Relaxed crystal structures

Rb2ThF6 (Immm), relaxed in r2SCAN:
{"group": "Immm", "cell": {"a": 4.189, "b": 12.959, "c": 6.446}, "sites": [["Th", "2a", 0, 0, 0], ["Rb", "4g", 0, 0.3314, 0], ["F", "4j", 0.5, 0, 0.1942], ["F", "8l", 0, 0.138, 0.2162]]}

Rb2ZrF6 (Immm), relaxed in r2SCAN:
{"group": "Immm", "cell": {"a": 3.877, "b": 12.388, "c": 6.436}, "sites": [["Zr", "2a", 0, 0, 0], ["Rb", "4g", 0, 0.3343, 0], ["F", "4j", 0.5, 0, 0.1781], ["F", "8l", 0, 0.1298, 0.1998]]}

Rb2ZrF6 (Cmcm), relaxed in r2SCAN:
{"group": "Cmcm", "cell": {"a": 6.788, "b": 11.958, "c": 7.005}, "sites": [["Zr", "4c", 0, 0.049, 0.25], ["Rb", "8f", 0, 0.3445, 0.0007], ["F", "8f", 0, 0.0957, 0.9548], ["F", "8g", 0.1833, 0.1902, 0.25], ["F", "8g", 0.2836, -0.0092, 0.25]]}

Rb2NaPdF5 (I4mm), relaxed in r2SCAN:
{"group": "I4mm", "cell": {"a": 5.894, "c": 9.18}, "sites": [["Pd", "2a", 0, 0, 0], ["Na", "2a", 0, 0, 0.491], ["Rb", "4b", 0, 0.5, 0.2606], ["F", "8c", 0.237, 0.237, 0.004], ["F", "2a", 0, 0, 0.2659]]}
